Relaxed structures: P-3m1 TiTe2(0001) on P-3m1 MgO2H2(0001)

3 cells of TiTe2(0001) on 4 of MgO2H2(0001), with [01-10] along [11-20]; the film is strained by −4.8% and −4.8% in the plane and +5.6% along its normal. The learned potential PET-MAD placed the film on the substrate, for up to three pairs of terminations. DFT then relaxed up to 6 Å on each side of the interface, with the rest of the substrate held and the rest of the film rigid, and the same atoms of each slab alone.

The interface (32 H, 16 Mg, 32 O, 12 Te and 6 Ti atoms), relaxed in r2SCAN+rVV10:
98
Lattice="6.2395 0 0 -3.1197 5.4035 0 0 0 44.8" pbc="T T F"
H 1.571 0.891 6.984
H 4.691 0.891 6.984
H 0.011 3.593 6.984
H 3.131 3.593 6.984
O 1.565 0.896 7.938
O 4.685 0.896 7.938
O 0.005 3.598 7.938
O 3.125 3.598 7.938
Mg -1.555 2.698 8.962
Mg 1.565 2.698 8.962
Mg -3.115 5.399 8.962
Mg 0.005 5.399 8.962
O 0.007 1.796 10.008
O 3.126 1.796 10.008
O -1.553 4.498 10.008
O 1.567 4.498 10.008
H 0.002 1.798 10.967
H 3.122 1.798 10.967
H -1.558 4.5 10.967
H 1.562 4.5 10.967
H 1.56 0.901 11.588
H 4.68 0.901 11.588
H 0 3.602 11.588
H 3.12 3.602 11.588
O 1.56 0.901 12.553
O 4.68 0.901 12.553
O 0 3.602 12.553
O 3.12 3.602 12.553
Mg 0 0 13.591
Mg 3.12 0 13.591
Mg -1.56 2.702 13.591
Mg 1.56 2.702 13.591
O 0 1.801 14.629
O 3.12 1.801 14.629
O -1.56 4.503 14.629
O 1.56 4.503 14.629
H 0 1.801 15.593
H 3.12 1.801 15.593
H -1.56 4.503 15.593
H 1.56 4.503 15.593
H 1.56 0.901 16.162
H 4.68 0.901 16.162
H 0 3.602 16.162
H 3.12 3.602 16.162
O 1.56 0.901 17.127
O 4.68 0.901 17.127
O 0 3.602 17.127
O 3.12 3.602 17.127
Mg 0 0 18.165
Mg 3.12 0 18.165
Mg -1.56 2.702 18.165
Mg 1.56 2.702 18.165
O 0 1.801 19.202
O 3.12 1.801 19.202
O -1.56 4.503 19.202
O 1.56 4.503 19.202
H 0.003 1.798 20.163
H 3.122 1.806 20.163
H -1.561 4.503 20.163
H 1.554 4.504 20.163
H 1.564 0.897 20.78
H 4.679 0.902 20.779
H -0.009 3.6 20.78
H 3.119 3.611 20.78
O 1.559 0.9 21.741
O 4.679 0.902 21.74
O -0.003 3.604 21.741
O 3.121 3.605 21.741
Mg 3.117 0.003 22.784
Mg -1.558 2.703 22.785
Mg 1.559 2.703 22.78
Mg 3.118 5.402 22.785
O 0.004 1.795 23.809
O 3.123 1.81 23.807
O -1.56 4.504 23.821
O 1.55 4.503 23.807
H 0.008 1.788 24.766
H 3.124 1.82 24.763
H -1.563 4.506 24.778
H 1.538 4.502 24.764
Te 2.579 0.955 27.361
Te -0.54 2.765 27.359
Te 2.587 4.562 27.361
Ti 0.5 0.955 29.151
Ti 3.621 2.752 29.151
Ti 0.504 4.554 29.151
Te 4.656 0.95 30.927
Te 1.536 2.751 30.927
Te -1.583 4.552 30.925
Te 2.574 0.943 34.306
Te -0.545 2.744 34.306
Te 2.574 4.546 34.306
Ti 0.494 0.937 36.09
Ti 3.613 2.738 36.09
Ti 0.494 4.539 36.09
Te 4.653 0.943 37.879
Te 1.533 2.744 37.879
Te -1.586 4.545 37.879

The strained slab of P-3m1 TiTe2(0001) alone (12 Te and 6 Ti atoms), relaxed in r2SCAN+rVV10:
18
Lattice="6.2395 0 0 -3.1197 5.4035 0 0 0 24" pbc="T T F"
Te 2.587 0.964 6.746
Te -0.532 2.765 6.746
Te 2.587 4.566 6.746
Ti 0.502 0.962 8.538
Ti 3.622 2.763 8.538
Ti 0.502 4.564 8.539
Te 4.66 0.953 10.311
Te 1.54 2.754 10.311
Te -1.58 4.556 10.311
Te 2.583 0.956 13.666
Te -0.537 2.757 13.666
Te 2.583 4.558 13.666
Ti 0.502 0.949 15.45
Ti 3.621 2.751 15.45
Ti 0.502 4.552 15.45
Te 4.661 0.956 17.24
Te 1.541 2.757 17.24
Te -1.578 4.558 17.24
